Relaxed structures: Fm-3m BaS(100) on P42/mnm SnO2(100)

3 cells of BaS(100) on 4 of SnO2(100), with [001] along [001]; the film is strained by +0.3% and −0.8% in the plane and +0.3% along its normal. The learned potential PET-MAD placed the film on the substrate, for up to three pairs of terminations. DFT then relaxed up to 6 Å on each side of the interface, with the rest of the substrate held and the rest of the film rigid, and the same atoms of each slab alone.

The strained slab of Fm-3m BaS(100) alone (18 Ba and 18 S atoms), relaxed in r2SCAN+rVV10:
36
Lattice="-6.4097 0 0 -3.2048 -9.5039 0 0 0 30.24" pbc="T T F"
Ba -6.399 -8.377 7.163
S -3.188 -8.372 7.172
S -6.396 -5.206 7.171
Ba -3.193 -5.21 7.162
Ba -6.394 -2.041 7.166
S -3.189 -2.037 7.172
S -6.401 -8.368 10.301
Ba -3.195 -8.367 10.308
Ba -6.399 -5.201 10.306
S -3.196 -5.201 10.302
S -6.397 -2.033 10.302
Ba -3.194 -2.034 10.309
Ba -6.401 -8.371 13.521
S -3.196 -8.371 13.521
S -6.401 -5.203 13.521
Ba -3.196 -5.203 13.521
Ba -6.401 -2.035 13.521
S -3.196 -2.035 13.521
S -6.401 -8.371 16.726
Ba -3.196 -8.371 16.726
Ba -6.401 -5.203 16.726
S -3.196 -5.203 16.726
S -6.401 -2.035 16.726
Ba -3.196 -2.035 16.726
Ba -6.396 -8.369 19.935
S -3.195 -8.368 19.944
S -6.4 -5.2 19.944
Ba -3.192 -5.201 19.935
Ba -6.396 -2.033 19.935
S -3.195 -2.032 19.944
S -6.397 -8.372 23.072
Ba -3.193 -8.373 23.078
Ba -6.397 -5.205 23.078
S -3.192 -5.204 23.072
S -6.397 -2.036 23.072
Ba -3.193 -2.038 23.078
